Relaxed surfaces of La2S3 (I-42d)

Miller indices refer to the conventional cell with roughly a = 8.7 Å, c = 26.1 Å. A slab's termination, or an adsorbate's site, needn't be the most stable one. Unless it was free, the lattice is the bulk crystal's, which may come from another functional.

A (213) slab (48 La and 72 S atoms), relaxed in r2SCAN+rVV10 with the first 50 atoms held:
120
Lattice="14.4413 0 0 2.6437 19.3596 0 0 0 26.3199" pbc="T T F"
S 13.651 11.639 11.192
S 6.43 11.67 11.201
S 2.635 1.937 11.344
S 3.103 5.167 11.284
S 10.323 5.181 11.288
S 13.096 8.373 11.432
S 9.568 10.659 11.394
S 9.025 14.794 11.385
S 5.627 17.013 11.37
S 13.608 4.202 11.498
S 8.232 2.687 11.938
S 2.347 12.375 11.911
S 14.955 15.562 11.949
S 12.848 18.924 11.946
S 6.387 5.867 11.999
S 4.299 9.24 11.958
La 11.122 2.509 12.231
La 5.262 3.225 12.399
La 7.183 8.841 12.397
La 15.689 9.69 12.362
La 3.349 15.474 12.422
S 9.855 7.84 13.122
S 5.09 0.454 13.23
S 13.602 1.406 13.184
S 1.012 6.887 13.204
S 11.52 13.246 13.165
S 5.875 14.259 13.205
La 1.334 3.607 13.293
La 12.483 6.184 13.29
La 8.468 12.648 13.253
La 7.87 16.712 13.254
La 11.656 10.157 13.358
La 3.902 6.873 13.546
La 7.926 0.266 13.673
La 15.09 18.134 13.683
La 8.555 5.371 13.824
La 4.435 11.709 13.825
La 14.404 13.335 13.751
S 6.959 10.632 14.689
S 14.18 10.577 14.672
S 3.787 4.142 14.766
S 11.007 4.112 14.756
S 3.103 17 14.849
S 6.381 7.266 14.95
S 2.984 9.486 14.935
S 2.635 13.77 14.908
S 10.323 17.013 14.853
S 10.452 0.846 14.997
S 6.924 3.132 14.958
S 13.608 16.035 15.063
S 8.852 3.313 7.935
S 15.878 16.325 7.947
S 15.992 11.771 8.026
S 11.722 18.183 7.986
S 12.992 7.335 8.298
S 2.12 0.53 8.417
S 0.66 3.982 8.448
S 8.81 13.425 8.428
S 7.108 16.845 8.403
S 11.061 10.469 8.503
La 13.896 9.942 8.766
La 3.924 17.2 8.798
La 8.333 10.762 8.914
La 9.917 16.354 8.92
La 3.157 3.303 8.976
S 12.556 15.028 9.263
La 8.613 1.083 9.451
S 7.941 7.985 9.481
La 15.286 14.015 9.484
S 11.636 1.329 9.567
S 5.799 2.404 9.602
S 3.839 14.299 9.618
La 14.091 17.699 9.639
S 1.873 8.827 9.72
La 7.907 4.89 9.764
La 3.65 11.14 9.794
La 10.781 7.813 9.976
La 6.602 14.514 10.037
La 14.352 1.607 10.133
La 14.963 6.256 10.082
La 7.007 19.216 10.235
La 11.195 12.901 10.297
S 16.793 18.119 10.961
S 9.545 18.157 11.107
S 1.748 1.594 15.447
S 14.154 4.661 15.448
S 12.337 7.991 15.675
S 10.369 11.51 15.81
La 11.286 14.341 15.834
La 4.567 1.421 15.878
S 8.201 14.515 15.877
La 5.155 14.993 16.036
La 13.077 1.979 16.067
S 6.461 17.806 16.054
La 15.289 7.727 16.278
La 9.113 2.729 16.813
La 5.8 5.135 16.806
S 5.086 12.259 16.775
S 13.771 13.299 16.762
La 15.818 15.452 16.817
La 12.551 18.028 16.787
La 4.991 9.163 16.854
S 15.353 18.417 16.905
S 7.38 0.279 16.991
S 8.698 5.44 16.984
S 3.466 6.693 17.057
La 7.825 11.7 17.145
La 12.963 10.641 17.154
La 3.8 18.697 17.179
La 11.94 5.571 17.27
La 8.868 17.073 17.265
La 1.781 3.933 17.493
S 4.486 3.04 18.13
S 11.448 2.956 18.162
S 15.122 9.644 18.176
S 3.74 16.007 18.216
S 11.218 15.999 18.208
S 0.35 1.699 18.413
S 14.404 5.952 18.424
S 7.168 9.496 18.415

A (116) slab (48 La and 72 S atoms), relaxed in r2SCAN+rVV10 with the first 50 atoms held:
120
Lattice="12.3577 0 0 0 22.6711 0 0 0 26.1837" pbc="T T F"
S 4.65 1.534 11.186
S 4.641 9.011 11.249
S 10.797 12.87 11.186
S 10.806 20.346 11.249
S 2.441 6.53 11.386
S 0.547 10.313 11.377
S 0.649 17.865 11.386
S 2.543 21.648 11.377
S 0.675 2.869 11.475
S 2.414 14.204 11.475
S 7.695 4.149 11.834
S 7.753 15.485 11.834
S 7.707 0.473 11.933
S 7.717 8.116 11.879
S 7.74 11.809 11.933
S 7.731 19.452 11.879
La 10.07 2.535 12.341
La 5.377 13.87 12.341
La 5.555 6.302 12.443
La 10.003 9.901 12.38
La 9.892 17.638 12.443
La 5.445 21.237 12.38
S 3.738 4.03 13.147
S 11.811 7.798 13.148
La 2.355 8.881 13.098
S 11.709 15.365 13.147
S 3.636 19.134 13.148
La 0.734 20.217 13.098
S 11.682 0.295 13.287
La 2.287 1.223 13.264
La 0.624 5.101 13.289
S 3.765 11.631 13.287
La 0.802 12.558 13.264
La 2.466 16.437 13.289
La 6.179 2.479 13.655
La 6.179 10.088 13.729
La 9.268 13.814 13.655
La 9.268 21.424 13.729
S 4.663 0.202 14.614
S 10.784 11.537 14.614
S 4.618 7.818 14.744
S 10.829 19.153 14.744
S 10.82 3.959 14.806
S 4.627 15.294 14.806
S 8.62 1.478 14.944
S 6.726 5.261 14.935
S 6.827 12.813 14.944
S 8.721 16.596 14.935
S 8.593 9.152 15.033
S 6.854 20.488 15.033
S 9.095 4.402 7.938
S 6.352 15.737 7.938
S 6.413 8.124 8.034
S 9.034 19.459 8.034
S 6.39 0.501 8.064
S 9.057 11.837 8.064
S 1.938 2.03 8.297
S 1.458 9.186 8.302
S 1.151 13.366 8.297
S 1.631 20.521 8.302
S 1.408 5.547 8.438
S 1.682 16.883 8.438
La 11.722 3.487 8.781
La 11.821 11.257 8.839
La 3.725 14.823 8.781
La 3.626 22.593 8.839
La 3.758 7.644 8.857
La 11.69 18.979 8.857
La 7.25 2.726 9.351
La 8.197 14.061 9.351
La 7.13 10.266 9.53
La 8.317 21.601 9.53
La 8.326 6.455 9.579
S 9.976 8.907 9.598
La 7.121 17.791 9.579
S 5.472 20.243 9.598
S 9.903 1.458 9.691
S 5.455 5.272 9.661
S 5.545 12.793 9.691
S 9.992 16.608 9.661
La 0.05 7.501 10.027
La 3.04 18.837 10.027
La 3.03 3.831 10.099
La 0.059 15.166 10.099
S 10.894 5.192 11.013
S 4.553 16.527 11.013
S 1.694 10.352 15.693
S 1.395 21.688 15.693
S 1.552 2.979 15.774
S 1.537 14.314 15.774
La 11.422 8.747 15.907
La 4.025 20.083 15.907
La 11.533 1.151 15.972
La 4.008 4.739 15.994
S 1.46 6.671 16.016
La 3.914 12.487 15.972
La 11.439 16.074 15.994
S 1.63 18.006 16.016
La 8.49 3.784 16.611
La 6.957 15.119 16.611
La 7.135 7.488 16.7
La 8.312 18.824 16.7
La 6.745 0.046 16.838
La 8.702 11.382 16.838
S 5.825 2.707 16.864
S 5.704 10.19 16.941
S 9.623 14.042 16.864
S 9.743 21.525 16.941
La 3.369 8.572 17.12
La 12.078 19.907 17.12
La 12.087 4.73 17.21
S 9.753 6.321 17.205
La 3.361 16.066 17.21
S 5.695 17.656 17.205
S 4.864 6.463 18.095
S 10.583 17.799 18.095
S 10.588 2.637 18.185
S 10.347 9.793 18.167
S 4.859 13.972 18.185
S 5.1 21.128 18.167

A (101) slab (32 La and 48 S atoms), relaxed in r2SCAN+rVV10 with the first 45 atoms held:
80
Lattice="8.7382 0 0 -4.3691 13.7646 0 0 0 32.6841" pbc="T T F"
S -1.54 6.12 12.091
S 0.622 13.01 12.07
La 3.319 11.364 12.199
S 2.83 2.842 12.307
S 0.622 9.718 12.328
S 8.038 0.514 12.425
La -2.263 8.923 12.394
La 4.369 5.47 12.53
S 1.54 5.725 13.271
La 5.594 1.627 13.63
S -2.779 11.36 13.832
La 0 11.659 14.601
S -0.635 3.111 14.67
La 2.263 8.145 14.716
S 2.895 0.628 14.778
S 5.07 7.513 14.768
S 5.004 4.088 14.998
S 2.779 10.957 15.036
La -1.224 5.899 15.06
S -0.622 8.74 15.248
La 2.185 3.428 15.346
S 5.843 0.183 16.106
La 5.419 9.977 16.342
S 1.474 6.006 16.578
La 6.554 2.761 17.338
S -0.622 11.213 17.436
La 3.145 0.29 17.624
S 2.779 8.996 17.648
S 0.635 2.101 17.687
S -1.474 5.561 17.907
S -3.668 12.44 17.916
S 3.734 3.078 18.014
La 2.263 11.808 17.968
La 0 8.295 18.083
S 5.959 8.593 18.852
La 1.224 4.562 19.054
S 5.909 0.464 19.413
La 0 0.719 20.154
S 3.668 5.675 20.259
La -2.263 11.031 20.29
S 7.199 3.346 20.378
S 0.622 10.236 20.356
La 3.319 8.59 20.485
S 2.83 0.069 20.593
S 0.622 6.944 20.614
S 5.695 3.104 7.94
La 6.587 5.442 9.181
S 3.762 0.229 9.268
La 3.184 3.064 9.298
S 0.615 4.853 9.419
S 2.505 11.713 9.449
S -0.982 8.332 9.464
La 6.604 0.779 9.663
S 0.691 1.566 9.676
S 3.845 5.877 9.792
La -0.174 11.151 9.799
La 1.301 7.269 10.714
S -2.881 11.209 10.66
S 5.926 3.215 11.213
La 2.09 0.017 11.759
La 0.025 3.438 11.819
S 3.654 8.423 12.055
La 6.463 6.159 20.508
La 4.356 2.714 20.725
S 3.692 11.472 20.825
S 1.541 2.927 21.486
La 1.277 12.744 21.897
S 5.927 8.645 22.089
La 0.003 8.862 22.781
S 8.166 0.353 22.958
La 1.989 5.296 22.966
S 4.893 4.723 23.18
S 4.945 1.405 23.264
La 7.451 3.081 23.318
S -0.936 11.55 23.286
La 2.188 0.786 23.459
S 2.72 8.045 23.506
S -0.768 6.17 23.723
La 5.344 7.13 24.234
S 1.193 3.13 24.755

A (101) slab (32 La and 48 S atoms), relaxed in r2SCAN+rVV10 with the first 37 atoms held:
80
Lattice="8.7382 0 0 -4.3691 13.7646 0 0 0 31.4524" pbc="T T F"
S -1.54 6.12 12.091
S 0.622 13.01 12.07
La 3.319 11.364 12.199
S 2.83 2.842 12.307
S 0.622 9.718 12.328
S 8.038 0.514 12.425
La -2.263 8.923 12.394
La 4.369 5.47 12.53
S 1.54 5.725 13.271
La 5.594 1.627 13.63
S -2.779 11.36 13.832
La 0 11.659 14.601
S -0.635 3.111 14.67
La 2.263 8.145 14.716
S 2.895 0.628 14.778
S 5.07 7.513 14.768
S 5.004 4.088 14.998
S 2.779 10.957 15.036
La -1.224 5.899 15.06
S -0.622 8.74 15.248
La 2.185 3.428 15.346
S 5.843 0.183 16.106
La 5.419 9.977 16.342
S 1.474 6.006 16.578
La 6.554 2.761 17.338
S -0.622 11.213 17.436
La 3.145 0.29 17.624
S 2.779 8.996 17.648
S 0.635 2.101 17.687
S -1.474 5.561 17.907
S -3.668 12.44 17.916
S 3.734 3.078 18.014
La 2.263 11.808 17.968
La 0 8.295 18.083
S 5.959 8.593 18.852
La 1.224 4.562 19.054
S 5.909 0.464 19.413
S 5.52 3.119 7.938
La -3.418 12.835 8.441
S 1.743 9.156 8.551
S 3.573 0.054 9.034
La 6.534 5.544 9.228
S 2.816 12.17 9.249
La 3.047 3.15 9.288
S 0.535 4.799 9.362
S 0.539 1.495 9.543
S -1.448 8.33 9.631
La 6.318 0.98 9.71
La 0.093 10.9 9.713
S 3.793 5.809 9.799
La 1.327 7.378 10.478
S -2.827 11.327 10.599
S 5.918 3.282 11.274
La 0.005 3.54 11.876
La 2.119 0.035 12.026
S 3.673 8.475 12.043
La 0.012 0.723 20.115
S 3.657 5.752 20.162
La -2.155 10.957 20.273
S 7.252 3.351 20.398
S 0.678 10.253 20.428
La 3.304 8.717 20.5
S 2.825 0.031 20.592
S 0.586 6.928 20.611
La 6.43 6.214 20.687
La 4.36 2.75 20.825
S 3.784 11.588 20.767
S 1.616 2.998 21.859
La 1.441 12.663 21.974
S 5.918 8.669 22.062
La 2.409 5.69 22.785
S 5.102 4.684 22.938
La -0.17 8.703 22.92
S 8.271 0.423 23.035
La 7.468 3.226 23.2
La 2.356 0.324 23.317
S 4.956 1.312 23.278
S 2.554 8.419 23.267
S -0.891 11.558 23.296
S -0.298 5.82 23.714

A (001) slab (16 La and 24 S atoms), relaxed in r2SCAN+rVV10:
40
Lattice="8.7382 0 0 0 8.7382 0 0 0 27.8377" pbc="T T F"
S 2.762 3.83 7.975
S 5.976 4.908 7.975
La 5.119 2.302 8.395
La 3.619 6.437 8.395
S 2.739 0.494 9.015
S 5.999 8.244 9.015
La 0 0 9.792
S 8.07 2.716 10.088
S 0.668 6.022 10.088
La 2.097 3.356 10.62
La 6.641 5.382 10.62
S 4.94 2.768 11.122
S 3.798 5.97 11.122
La 4.369 0 11.62
S 1.551 0.613 12.204
S 7.187 8.125 12.204
La 7.497 2.284 12.919
La 1.241 6.454 12.919
S 1.473 3.673 13.515
S 7.265 5.065 13.515
S 5.065 1.473 14.323
S 3.673 7.265 14.323
La 2.284 1.241 14.918
La 6.454 7.497 14.918
S 8.125 1.551 15.634
S 0.613 7.187 15.634
La 0 4.369 16.218
S 2.768 3.798 16.716
S 5.97 4.94 16.716
La 5.382 2.097 17.217
La 3.356 6.641 17.217
S 2.716 0.668 17.75
S 6.022 8.07 17.75
La 0 0 18.046
S 8.244 2.739 18.823
S 0.494 5.999 18.823
La 2.302 3.619 19.442
La 6.437 5.119 19.442
S 4.908 2.762 19.863
S 3.83 5.976 19.863

A (103) slab (64 La and 96 S atoms), relaxed in r2SCAN+rVV10 with the first 54 atoms held:
160
Lattice="17.4764 0 0 -4.3691 18.498 0 0 0 27.9719" pbc="T T F"
La 6.475 7.63 11.822
La 15.214 7.63 11.822
S 5.959 4.626 12.361
S 14.698 4.626 12.361
S 3.668 7.864 12.411
S 12.407 7.864 12.411
S -0.635 13.846 12.39
S 8.103 13.846 12.39
S -2.895 17.106 12.418
S 5.843 17.106 12.418
S 8.116 1.649 12.454
S 16.854 1.649 12.454
S 1.54 10.881 12.47
S 10.278 10.881 12.47
La 0 4.547 13.183
La 8.738 4.547 13.183
La 4.369 10.778 13.247
La 13.107 10.778 13.247
S 2.779 3.725 13.258
S 11.517 3.725 13.258
S -1.54 10 13.348
S 7.199 10 13.348
S 2.895 16.113 13.407
S 11.633 16.113 13.407
La 5.419 2.264 13.986
La 14.158 2.264 13.986
La 1.224 8.32 13.986
La 9.963 8.32 13.986
La -3.145 14.706 13.985
La 5.594 14.706 13.985
S -1.474 6.913 14.565
S 7.264 6.913 14.565
S 2.83 13.026 14.624
S 11.568 13.026 14.624
S 2.779 0.803 14.714
S 11.517 0.803 14.714
La 0 12.248 14.724
La 8.738 12.248 14.724
La 4.369 18.479 14.789
La 13.107 18.479 14.789
S -0.622 2.879 15.518
S 8.116 2.879 15.518
S -2.83 12.145 15.502
S 5.909 12.145 15.502
S 1.474 5.92 15.554
S 10.212 5.92 15.554
S 3.734 9.18 15.582
S 12.472 9.18 15.582
S -0.701 15.162 15.561
S 8.038 15.162 15.561
S 1.59 18.4 15.611
S 10.329 18.4 15.611
La 2.106 15.396 16.15
La 10.844 15.396 16.15
La 1.249 14.298 8.093
La 10.009 14.276 8.091
La 5.475 8.342 8.165
S 6.936 0.747 8.436
S 15.673 0.735 8.433
S 2.86 7.219 8.434
S 7.377 13.42 8.391
S -1.364 13.503 8.359
S 11.502 6.98 8.598
La 4.247 0.279 8.761
La 12.996 0.262 8.774
La 8.955 6.214 8.888
La -0.006 6.358 8.861
S 8.109 8.978 8.974
S 3.842 2.975 9.348
S 6.088 5.946 9.28
S 5.955 18.136 9.311
S -2.781 18.173 9.313
S 12.548 2.913 9.371
S 14.872 5.829 9.363
S -0.546 9.012 9.398
S 1.645 12.048 9.433
S 10.372 12.028 9.45
S 3.635 15.154 9.428
S 12.367 15.171 9.401
S 0.528 16.223 9.892
S 9.261 16.179 9.894
La 6.621 2.936 10.142
La 15.384 2.999 10.1
La 11.191 9.292 10.136
S 0.691 3.937 10.226
La 2.134 9.324 10.241
S 5.068 9.954 10.246
La -2.284 15.421 10.201
La 6.448 15.4 10.197
S 9.403 3.866 10.284
S 13.853 9.998 10.466
La -1.257 11.581 10.567
La 7.624 11.572 10.593
La 3.17 17.617 10.77
La 11.899 17.643 10.759
La 3.314 5.292 10.893
La 12.187 5.286 10.873
S 5.036 0.736 11.528
S 13.777 0.712 11.548
La 2.176 1.365 11.646
La 10.925 1.369 11.634
S 0.674 6.901 11.568
S 9.304 6.975 11.553
S 5.048 13.046 11.674
S 13.749 13.128 11.692
La 2.22 13.825 11.769
La 10.973 13.856 11.755
La -2.128 9.192 16.188
La 6.584 9.182 16.229
La 2.187 3.16 16.336
La 10.915 3.162 16.328
S 0.658 9.904 16.287
S 9.4 9.973 16.29
S 5.041 3.806 16.424
S 13.774 3.8 16.446
S 5.046 16.121 16.401
S 13.67 16.056 16.422
La -0.923 17.74 17.097
La 7.685 17.734 17.079
La -1.198 5.408 17.207
La 7.53 5.385 17.207
La 3.106 11.445 17.415
La 12.002 11.455 17.368
S 0.749 13.033 17.509
S 9.43 0.588 17.744
S 0.665 0.664 17.69
S 9.436 13.068 17.722
La 6.505 13.698 17.734
La 15.36 1.593 17.829
La 2.085 7.612 17.772
La 10.821 7.618 17.773
La -1.917 13.738 17.833
La 6.645 1.528 17.873
S 4.909 6.832 18.049
S 13.617 6.817 18.113
S 6.015 10.972 18.545
S 14.742 11.003 18.514
S 3.813 1.612 18.605
S 12.579 1.555 18.623
S -0.746 7.868 18.56
S 8.012 7.858 18.553
S 3.827 14.012 18.577
S 1.767 17.193 18.608
S 1.583 4.877 18.661
S 10.331 4.864 18.658
S 10.455 17.081 18.693
S 12.478 14.048 18.996
La 4.365 16.667 19.11
La 13.325 16.816 19.086
La 12.984 4.248 19.216
La 4.258 4.264 19.196
S -1.606 16.05 19.375
S 6.936 3.794 19.539
S 15.673 3.78 19.537
S 7.229 15.804 19.535
S 3.009 9.52 19.624
S 11.744 9.611 19.569
La 9.848 14.68 19.804
La 5.624 8.72 19.886
La 14.376 8.758 19.873

A (116) slab (48 La and 72 S atoms), relaxed in r2SCAN+rVV10 with the first 50 atoms held:
120
Lattice="12.3577 0 0 0 22.6711 0 0 0 26.3213" pbc="T T F"
S 10.82 3.959 11.249
S 4.618 7.818 11.186
S 4.627 15.294 11.249
S 10.829 19.153 11.186
S 8.62 1.478 11.386
S 6.726 5.261 11.377
S 6.827 12.813 11.386
S 8.721 16.596 11.377
S 8.593 9.152 11.475
S 6.854 20.488 11.475
S 1.574 10.433 11.834
S 1.516 21.768 11.834
S 1.538 3.064 11.879
S 1.561 6.757 11.933
S 1.552 14.4 11.879
S 1.529 18.092 11.933
La 11.556 8.818 12.341
La 3.892 20.154 12.341
La 11.734 1.25 12.443
La 3.824 4.849 12.38
La 3.713 12.586 12.443
La 11.623 16.185 12.38
S 5.632 2.746 13.148
La 8.534 3.829 13.098
S 5.53 10.313 13.147
S 9.815 14.082 13.148
La 6.913 15.165 13.098
S 9.917 21.649 13.147
La 6.802 0.049 13.289
S 9.944 6.579 13.287
La 6.981 7.506 13.264
La 8.645 11.385 13.289
S 5.504 17.914 13.287
La 8.466 18.842 13.264
La 0 5.036 13.729
La 3.089 8.762 13.655
La 3.089 16.372 13.729
La 0 20.098 13.655
S 4.605 6.485 14.614
S 10.842 17.821 14.614
S 10.797 2.766 14.744
S 4.65 14.101 14.744
S 10.806 10.242 14.806
S 4.641 21.578 14.806
S 0.547 0.209 14.935
S 0.649 7.761 14.944
S 2.543 11.544 14.935
S 2.441 19.097 14.944
S 2.414 4.1 15.033
S 0.675 15.436 15.033
S 0.272 3.036 8.049
S 0.392 10.518 7.998
S 2.898 14.373 8.013
S 0.201 18.028 8.019
S 7.724 4.067 8.229
S 7.353 8.374 8.197
S 7.84 15.433 8.271
S 8.328 19.69 8.254
S 7.653 0.479 8.442
S 7.928 11.817 8.445
La 9.943 9.802 8.788
La 9.822 17.397 8.846
La 5.903 20.879 8.809
La 9.943 2.47 8.859
La 6.042 6.177 8.938
La 5.549 13.899 8.904
S 3.738 4.054 9.447
S 3.578 19.363 9.466
S 11.724 0.133 9.556
S 11.806 7.671 9.565
La 2.103 9.001 9.615
S 3.818 11.469 9.608
La 0.951 12.702 9.596
S 11.679 15.152 9.562
La 2.176 16.434 9.566
La 2.097 1.49 9.731
La 0.758 20.042 9.678
La 0.585 5.103 9.813
La 6.216 2.469 10.031
La 9.241 13.765 10.124
La 6.279 10.159 10.174
La 9.293 21.467 10.213
S 4.562 0.178 10.476
S 10.819 11.474 10.889
S 7.628 5.236 15.324
S 7.588 12.887 15.404
S 7.636 16.708 15.581
S 7.747 20.645 15.614
S 7.647 9.313 15.661
S 7.6 1.619 15.894
La 5.167 3.701 15.978
La 5.193 11.065 15.99
La 5.381 18.684 16.018
La 10.296 22.532 16.069
La 10.278 14.992 16.21
La 9.859 7.431 16.325
La 0.675 10.125 16.589
La 2.32 21.447 16.621
S 12.015 5.146 16.785
La 2.384 6.394 16.827
S 3.409 8.965 16.806
La 0.76 17.679 16.841
S 12.006 20.326 16.82
La 2.074 13.947 16.941
S 3.667 16.525 16.858
La 1.135 2.661 17.029
S 11.865 12.632 16.981
S 3.707 1.204 17.155
La 9.485 3.733 17.226
La 6.242 14.688 17.179
La 6.003 22.324 17.214
La 9.379 11.336 17.267
S 11.129 1.512 18.131
S 4.416 12.777 18.085
S 4.432 20.264 18.15
S 3.5 4.345 18.178
S 10.94 9.229 18.21
S 8.683 13.941 18.314
S 12.227 15.688 18.288
S 8.92 5.967 18.435

A (110) slab (32 La and 48 S atoms), relaxed in r2SCAN+rVV10:
80
Lattice="12.3577 0 0 -6.1788 13.0527 0 0 0 29.7899" pbc="T T F"
S 1.602 8.291 8.066
La 0.998 5.576 8.196
S 0.168 3.008 8.61
S 6.734 6.571 8.726
S 3.597 4.602 8.876
S -1.594 6.292 9.453
La 3.968 7.749 9.618
La 10.107 3.517 9.695
S 4.545 10.482 9.834
La 6.037 4.413 10.233
La 0.042 8.653 10.356
S 7.798 1.726 10.651
La 8.334 7.485 10.845
La 2.118 3.237 11.015
S 1.488 6.118 10.961
S -4.53 10.15 10.971
La 2.492 11.911 11.055
S -0.45 11.282 11.521
S 2.68 0.581 11.689
S -0.73 2.787 11.886
S 8.622 4.795 11.88
S 5.573 6.929 11.857
S 2.385 9.165 11.854
La 5.457 9.843 12.527
S 4.63 3.672 12.55
La 5.457 0.939 12.663
S -1.556 8.218 12.709
La -0.591 5.534 12.814
S 4.582 12.665 12.804
La -2.985 10.818 13.106
La 9.227 2.183 13.386
La 0.779 1.002 13.912
S 1.531 12.598 13.905
S 1.498 3.772 14.091
La 6.806 5.521 14.099
S 7.775 8.221 14.055
La 0.817 9.753 14.178
S 3.68 0.427 14.807
S 6.84 2.748 14.832
S 6.889 11.294 14.805
S 9.979 4.768 14.984
S 0.591 6.954 14.983
S 3.75 9.274 14.958
La 3.906 3.227 15.612
S 10.864 1.695 15.735
S -1.592 10.298 15.699
La 3.717 12.047 15.691
S 4.62 6.071 15.885
La -2.31 7.529 15.878
La 6.138 8.71 16.403
La 0.105 4.291 16.684
S 7.671 6.138 16.986
La -3.681 12.06 16.976
S 1.534 1.692 17.081
La 2.367 7.466 17.127
S 1.54 10.198 17.24
La 8.546 3.317 17.263
S 8.662 0.403 17.932
S 5.475 2.639 17.936
S -3.819 9.314 17.904
S 5.533 11.321 17.91
S -0.41 7.107 18.101
S 2.639 4.756 18.269
La 5.582 5.384 18.735
S -1.441 3.624 18.819
La -0.972 9.764 18.775
S -1.602 12.645 18.829
La 11.424 0.959 18.945
S 4.709 8.252 19.138
La 3.131 2.127 19.434
La 2.948 10.939 19.556
S 7.635 3.955 19.956
La 7.017 10.043 20.094
La 7.058 1.223 20.172
S -4.683 12.818 20.337
S 0.508 11.128 20.914
S 9.823 0.044 21.064
S -2.921 9.535 21.18
La -2.091 12.103 21.594
S 4.691 1.765 21.724

A (112) slab (32 La and 48 S atoms), relaxed in r2SCAN+rVV10 with the first 30 atoms held:
80
Lattice="12.3577 0 0 0 14.4413 0 0 0 27.5344" pbc="T T F"
S 2.441 1.012 11.843
S 6.827 8.232 11.843
La 6.179 5.262 12.128
La 3.089 12.483 12.128
La 2.355 3.902 12.174
S 10.784 6.959 12.184
La 6.913 11.122 12.174
S 10.842 14.18 12.184
S 11.811 2.984 12.75
S 9.815 10.204 12.75
La 5.555 1.334 12.874
La 3.713 8.555 12.874
S 1.574 6.381 13.405
S 7.695 13.602 13.405
S 8.593 5.09 13.723
S 0.675 12.311 13.723
S 4.618 3.787 14.13
S 4.65 11.007 14.13
La 0.624 0.706 14.201
La 8.645 7.926 14.201
La 11.556 5.226 14.641
S 5.53 6.924 14.606
La 10.07 12.447 14.641
S 3.738 14.145 14.606
S 1.561 3.231 15.302
S 7.707 10.452 15.302
S 6.726 1.656 15.555
S 2.543 8.876 15.555
La 3.089 5.825 15.812
La 6.179 13.045 15.812
S 1.777 1.678 7.932
S 7.491 8.899 7.932
S 6.531 0.628 8.195
S 2.737 7.849 8.195
La 7.143 3.129 8.861
La 2.126 10.35 8.861
S 9.83 2.143 9.121
S 11.796 9.364 9.121
La 3.88 0.664 9.165
La 5.389 7.885 9.165
S 7.8 5.781 9.718
S 1.468 13.001 9.718
La 0.095 1.418 9.969
S 0.436 4.466 10.008
La 9.174 8.639 9.969
S 8.833 11.686 10.008
S 4.733 3.119 10.476
La 0.89 7.165 10.489
S 4.535 10.34 10.476
La 8.378 14.386 10.489
La 10.037 4.385 11.088
S 3.768 6.324 11.078
La 11.589 11.605 11.088
S 5.501 13.545 11.078
S 7.745 2.618 11.67
S 1.523 9.839 11.67
S 10.74 0.579 16.009
La 6.878 4.587 15.957
S 10.886 7.8 16.009
La 2.391 11.807 15.957
La 4.075 1.774 16.714
La 5.193 8.995 16.714
S 9.557 3.791 17.018
S 12.069 11.012 17.018
S 1.537 0.189 17.311
S 7.731 7.41 17.311
S 0.388 5.506 17.546
S 8.88 12.727 17.546
La 12.187 2.658 17.581
S 4.735 4.269 17.648
La 9.439 9.879 17.581
S 4.533 11.489 17.648
La 8.326 1.153 17.839
La 0.942 8.374 17.839
S 5.782 0.23 18.311
La 10.06 6.256 18.31
S 3.486 7.451 18.311
La 11.566 13.477 18.31
S 10.705 1.32 19.567
S 10.921 8.541 19.567
